Relaxed surfaces of AuPd3S4 (P42/m)

Miller indices refer to the conventional cell with roughly a = 6.5 Å, c = 6.7 Å. A slab's termination, or an adsorbate's site, needn't be the most stable one. Unless it was free, the lattice is the bulk crystal's, which may come from another functional.

A (121) slab (8 Au, 24 Pd and 32 S atoms), relaxed in r2SCAN:
64
Lattice="9.3553 0 0 0.1547 11.4252 0 0 0 24.6276" pbc="T T F"
S 5.022 8.236 7.301
S 9.145 2.731 7.354
S 2.616 10.437 7.808
Pd 1.204 0.972 7.953
Au 7.096 1.926 8.115
Pd 3.515 6.708 8.064
S 6.943 5.247 8.242
Au 7.121 7.652 8.26
Pd 4.933 10.325 8.316
Pd 9.268 4.849 8.436
S 7.305 10.041 8.396
S 2.244 4.803 8.729
Pd 1.438 8.705 8.806
S 5.09 1.113 9.096
Pd 3.516 2.863 9.071
S 9.165 7.053 9.336
S 0.315 0.623 9.99
S 4.511 6.609 10.116
Pd 6.005 4.814 10.381
S 7.292 2.865 10.55
Pd 8.273 10.371 10.523
Au 2.474 5.74 10.949
S 2.316 9.08 10.917
Au 2.364 0.024 11.031
Pd 0.226 2.76 11.008
Pd 4.676 8.771 11.018
S 2.579 2.394 11.153
Pd 5.958 1.117 11.349
S 6.986 8.656 11.465
Pd 8.311 6.698 11.589
S 0.476 4.905 11.903
S 4.569 10.883 12.062
S 5.096 4.434 12.566
S 9.188 10.412 12.724
Pd 1.353 8.619 13.038
S 2.678 6.661 13.162
Pd 3.552 2.775 13.279
S 6.931 1.497 13.474
Pd 9.284 1.132 13.62
Au 7.146 3.867 13.596
Pd 4.989 6.546 13.609
S 7.349 6.237 13.71
Au 7.191 9.577 13.679
S 2.218 1.026 14.078
Pd 1.392 4.945 14.105
Pd 3.66 10.503 14.246
S 5.154 8.708 14.512
S 9.195 3.268 14.638
S 0.5 8.264 15.292
S 4.42 2.778 15.531
Pd 5.994 1.029 15.556
Pd 8.226 6.611 15.822
S 7.421 10.513 15.899
S 2.36 5.275 16.232
Pd 0.397 10.468 16.192
Pd 4.731 4.991 16.312
Au 2.544 7.665 16.368
S 2.722 10.07 16.385
Au 2.414 1.966 16.513
Pd 6.15 8.609 16.564
Pd 8.306 2.92 16.675
S 7.048 4.879 16.82
S 0.365 1.16 17.273
S 4.643 7.081 17.327

A (121) slab with OH added as an adsorbate (8 Au, 1 H, 1 O, 24 Pd and 32 S atoms), relaxed in r2SCAN with the first 32 atoms held:
66
Lattice="9.3553 0 0 0.1547 11.4252 0 0 0 24.6276" pbc="T T F"
S 9.145 2.731 6.104
S 5.022 8.236 6.051
S 2.616 10.437 6.558
Pd 1.204 0.972 6.703
Pd 3.515 6.708 6.814
Au 7.096 1.926 6.865
S 6.943 5.247 6.992
Au 7.121 7.652 7.01
S 7.305 10.041 7.146
Pd 4.933 10.325 7.066
Pd 9.268 4.849 7.186
S 2.244 4.803 7.479
Pd 1.438 8.705 7.556
S 5.09 1.113 7.846
Pd 3.516 2.863 7.821
S 9.165 7.053 8.086
S 0.315 0.623 8.74
S 4.511 6.609 8.866
Pd 6.005 4.814 9.131
S 7.292 2.865 9.3
Pd 8.273 10.371 9.273
Au 2.474 5.74 9.699
S 2.316 9.08 9.667
Au 2.364 0.024 9.781
Pd 0.226 2.76 9.758
Pd 4.676 8.771 9.768
S 2.579 2.394 9.903
Pd 5.958 1.117 10.099
S 6.986 8.656 10.215
Pd 8.311 6.698 10.339
S 0.476 4.905 10.653
S 4.569 10.883 10.812
S 5.099 4.455 11.327
S 9.177 10.414 11.469
Pd 1.344 8.622 11.777
S 2.69 6.668 11.911
Pd 3.546 2.791 12.024
S 6.918 1.502 12.225
Au 7.148 3.866 12.348
Pd 9.271 1.139 12.362
Pd 4.996 6.569 12.389
Au 7.168 9.591 12.423
S 7.387 6.213 12.478
S 2.2 1.05 12.807
Pd 1.393 4.956 12.851
Pd 3.638 10.53 12.99
S 5.126 8.759 13.307
S 9.196 3.272 13.381
S 0.482 8.297 14.009
Pd 5.96 1.028 14.294
S 4.39 2.782 14.273
Pd 8.133 6.716 14.592
S 7.409 10.523 14.632
Pd 0.381 10.486 14.92
Pd 4.695 4.999 15.032
S 2.336 5.298 14.977
Au 2.519 7.684 15.098
S 2.703 10.09 15.12
Au 2.404 1.969 15.277
Pd 6.198 8.554 15.288
Pd 8.298 2.923 15.402
S 7.006 4.866 15.537
S 0.349 1.166 16.022
S 4.604 7.085 16.074
O 7.853 7.786 16.413
H 7.551 7.139 17.065

A (121) slab with OH added as an adsorbate (8 Au, 1 H, 1 O, 24 Pd and 32 S atoms), relaxed in r2SCAN with the first 32 atoms held:
66
Lattice="9.3553 0 0 0.1547 11.4252 0 0 0 24.6276" pbc="T T F"
S 9.145 2.731 6.104
S 5.022 8.236 6.051
S 2.616 10.437 6.558
Pd 1.204 0.972 6.703
Pd 3.515 6.708 6.814
Au 7.096 1.926 6.865
S 6.943 5.247 6.992
Au 7.121 7.652 7.01
S 7.305 10.041 7.146
Pd 4.933 10.325 7.066
Pd 9.268 4.849 7.186
S 2.244 4.803 7.479
Pd 1.438 8.705 7.556
S 5.09 1.113 7.846
Pd 3.516 2.863 7.821
S 9.165 7.053 8.086
S 0.315 0.623 8.74
S 4.511 6.609 8.866
Pd 6.005 4.814 9.131
S 7.292 2.865 9.3
Pd 8.273 10.371 9.273
Au 2.474 5.74 9.699
S 2.316 9.08 9.667
Au 2.364 0.024 9.781
Pd 0.226 2.76 9.758
Pd 4.676 8.771 9.768
S 2.579 2.394 9.903
Pd 5.958 1.117 10.099
S 6.986 8.656 10.215
Pd 8.311 6.698 10.339
S 0.476 4.905 10.653
S 4.569 10.883 10.812
S 5.113 4.427 11.32
S 9.195 10.427 11.476
Pd 1.35 8.62 11.782
S 2.68 6.66 11.909
Pd 3.549 2.783 12.022
S 6.884 1.47 12.229
Pd 9.264 1.141 12.419
Au 7.154 3.84 12.381
Pd 4.994 6.539 12.368
Au 7.194 9.59 12.415
S 7.345 6.216 12.457
S 2.21 1.032 12.823
Pd 1.389 4.955 12.855
Pd 3.638 10.493 12.977
S 5.161 8.716 13.26
S 9.211 3.286 13.468
S 0.479 8.249 14.021
S 4.404 2.817 14.279
Pd 6.131 1.201 14.408
Pd 8.218 6.579 14.548
S 7.425 10.543 14.617
Pd 0.384 10.453 14.938
S 2.324 5.291 14.996
Pd 4.698 5.011 15.067
Au 2.519 7.674 15.106
S 2.707 10.07 15.117
Au 2.398 1.965 15.26
Pd 6.102 8.677 15.328
Pd 8.154 2.802 15.425
S 7.004 4.876 15.543
S 0.365 1.121 16.024
S 4.617 7.119 16.07
O 6.578 1.702 16.419
H 5.913 2.326 16.739

A (121) slab with O2H added as an adsorbate (8 Au, 1 H, 2 O, 24 Pd and 32 S atoms), relaxed in r2SCAN with the first 32 atoms held:
67
Lattice="9.3553 0 0 0.1547 11.4252 0 0 0 24.6276" pbc="T T F"
S 9.145 2.731 6.104
S 5.022 8.236 6.051
S 2.616 10.437 6.558
Pd 1.204 0.972 6.703
Pd 3.515 6.708 6.814
Au 7.096 1.926 6.865
S 6.943 5.247 6.992
Au 7.121 7.652 7.01
S 7.305 10.041 7.146
Pd 4.933 10.325 7.066
Pd 9.268 4.849 7.186
S 2.244 4.803 7.479
Pd 1.438 8.705 7.556
S 5.09 1.113 7.846
Pd 3.516 2.863 7.821
S 9.165 7.053 8.086
S 0.315 0.623 8.74
S 4.511 6.609 8.866
Pd 6.005 4.814 9.131
S 7.292 2.865 9.3
Pd 8.273 10.371 9.273
Au 2.474 5.74 9.699
S 2.316 9.08 9.667
Au 2.364 0.024 9.781
Pd 0.226 2.76 9.758
Pd 4.676 8.771 9.768
S 2.579 2.394 9.903
Pd 5.958 1.117 10.099
S 6.986 8.656 10.215
Pd 8.311 6.698 10.339
S 0.476 4.905 10.653
S 4.569 10.883 10.812
S 5.094 4.445 11.324
S 9.18 10.416 11.467
Pd 1.346 8.62 11.767
S 2.685 6.662 11.909
Pd 3.545 2.781 12.025
S 6.919 1.503 12.228
Pd 9.274 1.137 12.365
Au 7.142 3.868 12.357
Pd 4.99 6.555 12.385
Au 7.179 9.584 12.424
S 7.363 6.222 12.479
S 2.205 1.035 12.811
Pd 1.383 4.954 12.852
Pd 3.652 10.519 13
S 5.153 8.733 13.305
S 9.189 3.27 13.39
S 0.5 8.298 13.976
Pd 5.962 1.03 14.3
S 4.388 2.78 14.275
Pd 8.189 6.701 14.588
S 7.405 10.518 14.636
Pd 0.381 10.482 14.92
Pd 4.688 4.997 15.023
S 2.323 5.294 14.976
Au 2.503 7.683 15.095
S 2.703 10.087 15.125
Au 2.399 1.968 15.281
Pd 6.151 8.579 15.329
Pd 8.288 2.919 15.409
S 7.001 4.872 15.561
S 0.345 1.16 16.027
S 4.571 7.076 16.077
O 8.629 7.362 16.459
O 7.443 8.001 16.994
H 7.005 7.256 17.441

A (121) slab with O2H added as an adsorbate (8 Au, 1 H, 2 O, 24 Pd and 32 S atoms), relaxed in r2SCAN with the first 32 atoms held:
67
Lattice="9.3553 0 0 0.1547 11.4252 0 0 0 24.6276" pbc="T T F"
S 9.145 2.731 6.104
S 5.022 8.236 6.051
S 2.616 10.437 6.558
Pd 1.204 0.972 6.703
Pd 3.515 6.708 6.814
Au 7.096 1.926 6.865
S 6.943 5.247 6.992
Au 7.121 7.652 7.01
S 7.305 10.041 7.146
Pd 4.933 10.325 7.066
Pd 9.268 4.849 7.186
S 2.244 4.803 7.479
Pd 1.438 8.705 7.556
S 5.09 1.113 7.846
Pd 3.516 2.863 7.821
S 9.165 7.053 8.086
S 0.315 0.623 8.74
S 4.511 6.609 8.866
Pd 6.005 4.814 9.131
S 7.292 2.865 9.3
Pd 8.273 10.371 9.273
Au 2.474 5.74 9.699
S 2.316 9.08 9.667
Au 2.364 0.024 9.781
Pd 0.226 2.76 9.758
Pd 4.676 8.771 9.768
S 2.579 2.394 9.903
Pd 5.958 1.117 10.099
S 6.986 8.656 10.215
Pd 8.311 6.698 10.339
S 0.476 4.905 10.653
S 4.569 10.883 10.812
S 5.097 4.453 11.327
S 9.174 10.415 11.471
Pd 1.344 8.624 11.777
S 2.686 6.667 11.911
Pd 3.544 2.791 12.025
S 6.915 1.504 12.23
Pd 9.268 1.14 12.365
Au 7.146 3.868 12.351
Pd 4.991 6.57 12.381
Au 7.165 9.589 12.425
S 7.379 6.218 12.472
S 2.197 1.049 12.805
Pd 1.392 4.954 12.854
Pd 3.634 10.527 12.987
S 5.12 8.755 13.302
S 9.194 3.272 13.388
S 0.487 8.293 14.008
Pd 5.958 1.028 14.298
S 4.388 2.78 14.275
Pd 8.141 6.718 14.578
S 7.406 10.519 14.636
Pd 0.38 10.481 14.921
Pd 4.687 4.994 15.044
S 2.333 5.295 14.982
Au 2.52 7.68 15.103
S 2.704 10.086 15.12
Au 2.403 1.961 15.277
Pd 6.2 8.551 15.293
Pd 8.298 2.912 15.413
S 7.005 4.868 15.536
S 0.347 1.161 16.018
S 4.597 7.08 16.09
O 7.868 7.832 16.409
H 7.291 6.288 17.341
O 7.673 7.142 17.631
